Relaxed structures from a DFT study of N on O's site in amorphous In-Ga-Zn oxide (In:Ga:Zn = 1:3:2)

They can include metastable forms and reference structures, such as a clean host or a free molecule. Learned potentials proposed many of the starting structures, and made any amorphous part.

A periodic cell (Ga36In12NO95Zn24, charge -1), relaxed in HSE06:
168
Lattice="12.8171 0 0 0 12.8171 0 0 0 12.8171" pbc="T T T"
O 12.769 0.407 0.029
O 2.801 3.323 0.009
Ga 3.313 10.268 0.162
O 12.492 10.749 0.433
O 2.93 12.048 0.417
O 4.945 9.452 0.55
O 11.389 6.35 0.69
O 6.181 6.985 0.7
Ga 2.814 5.049 0.762
Ga 12.709 5.104 0.803
Ga 9.746 0.602 0.9
Zn 4.352 7.581 0.856
O 12.63 3.21 0.999
O 6.054 12.289 0.969
Ga 9.353 9.089 1.148
In 0.266 8.867 1.177
Ga 4.342 2.724 1.276
O 8.748 7.391 1.525
O 8.344 1.421 1.649
O 2.375 9.536 1.586
Zn 6.239 10.404 1.575
Zn 7.913 3.505 1.669
Ga 12.51 12.124 1.715
O 4.196 4.5 1.821
O 1.383 5.512 1.762
O 11.007 9.001 1.926
Ga 6.687 0.803 2.037
O 8.129 10.162 2
Zn 2.684 0.085 2.133
O 10.782 12.668 2.247
O 6.073 2.571 2.261
Ga 7.099 7.062 2.274
In 10.354 6.481 2.526
O 0.753 0.61 2.6
O 3.539 1.706 2.602
Ga 0.161 2.365 2.626
O 3.836 7.022 2.597
N 9.008 4.618 2.857
O 11.8 4.972 2.951
O 0.507 7.896 2.954
O 6.436 5.553 3.114
O 4.971 10.578 3.094
Ga 3.179 10.16 3.205
O 12.799 10.979 3.246
O 11.262 2.214 3.364
Ga 2.245 7.472 3.383
Ga 4.556 5.491 3.479
Ga 10.513 3.857 3.638
Zn 0.723 5.133 3.699
O 7.153 8.21 3.742
O 6.161 0.469 3.772
Ga 8.19 9.732 3.83
O 2.64 11.815 3.777
O 1.125 3.229 3.881
In 11.505 9.419 3.929
Ga 10.851 0.526 4.007
Ga 5.739 2.294 4.224
Ga 7.74 4.813 4.24
O 10.461 7.556 4.261
O 2.736 8.918 4.435
Ga 5.6 11.653 4.43
In 2.851 2.363 4.525
O 4.462 3.742 4.516
O 2.298 5.955 4.463
Ga 0.882 12.098 4.515
O 9.725 10.368 4.629
O 7.221 10.931 4.82
O 7.291 3.084 4.872
O 9.377 0.661 5.066
O 12.121 0.045 5.218
O 4.845 6.311 5.194
Zn 6.45 7.378 5.361
O 1.826 0.851 5.492
O 10.198 4.014 5.457
O 7.687 5.851 5.725
O 4.714 1.467 5.775
O 0.028 5.715 5.755
Zn 11.557 7.232 5.763
O 12.364 9.036 5.829
Zn 1.54 9.147 5.913
O 4.775 11.328 6.035
In 8.75 11.747 6.013
In 8.883 2.413 6.094
Ga 1.795 5.996 6.232
O 1.3 11.084 6.185
In 3.061 12.311 6.425
In 4.674 4.847 6.55
Zn 12.79 1.089 6.801
O 2.597 4.442 6.907
In 11.701 4.469 6.907
O 2.117 7.604 7.039
O 6.475 8.369 7.021
Zn 8.94 5.607 7.068
Zn 5.773 10.121 7.142
O 7.625 1.07 7.182
Ga 5.838 1.729 7.202
Zn 12.29 10.498 7.227
O 11.452 2.447 7.378
O 10.687 6.486 7.423
O 5.846 3.553 7.564
O 7.541 10.947 7.575
O 10.312 11.188 7.628
O 9.038 3.596 7.831
O 1.442 1.761 8.07
Ga 1.735 3.546 8.341
O 4.57 6.33 8.275
O 12.583 12.487 8.346
O 0.22 4.58 8.513
Ga 3.272 7.759 8.462
Ga 8.91 10.275 8.544
O 3.031 12.25 8.502
In 6.447 7.197 8.64
O 3.98 9.476 8.586
O 12.319 9.08 8.7
Ga 10.341 2.681 8.842
O 7.934 5.783 8.803
Ga 11.03 7.799 8.79
O 5.621 1.045 8.874
Zn 7.21 3.947 8.864
Ga 1.387 0.17 9.149
O 9.302 8.609 9.133
Ga 10.883 12.229 9.174
In 7.709 0.671 9.335
O 9.927 0.989 9.342
Zn 4.038 0.691 9.753
O 2.801 3.768 9.834
O 2.541 6.853 9.89
Ga 3.348 10.728 9.872
O 8.858 11.563 9.876
Zn 9.497 5.616 9.986
Zn 3.941 5.37 10.054
O 7.685 2.637 10.209
O 11.242 6.614 10.178
O 10.435 3.891 10.261
O 1.553 11.284 10.343
Zn 12.39 4.751 10.35
Zn 0.241 9.795 10.363
O 11.55 11.165 10.533
O 6.382 7.708 10.601
O 2.298 1.048 10.673
O 5.642 4.775 10.764
O 4.556 11.929 10.85
O 0.196 2.819 11.007
Zn 8.351 8.465 10.956
Ga 2.041 2.841 11.236
O 3.471 9.507 11.299
O 7.135 0.182 11.351
Zn 6.218 3.041 11.508
O 8.827 6.631 11.501
Ga 1.665 6.986 11.492
Zn 5.481 9.177 11.474
Zn 9.089 3.054 11.575
Ga 8.124 11.498 11.582
O 7.318 9.918 11.781
O 0.641 5.443 11.853
In 6.917 5.932 11.944
O 0.598 8.449 11.899
Zn 10.74 7.201 11.973
Zn 1.511 12.477 11.976
Ga 5.445 0.053 12.151
O 10.047 9.144 12.211
Ga 10.992 10.787 12.188
Ga 12.158 2.068 12.418
O 5.079 1.849 12.525
O 10.329 1.906 12.54
O 3.168 6.519 12.519
O 7.675 3.986 12.617
O 9.561 11.856 12.713
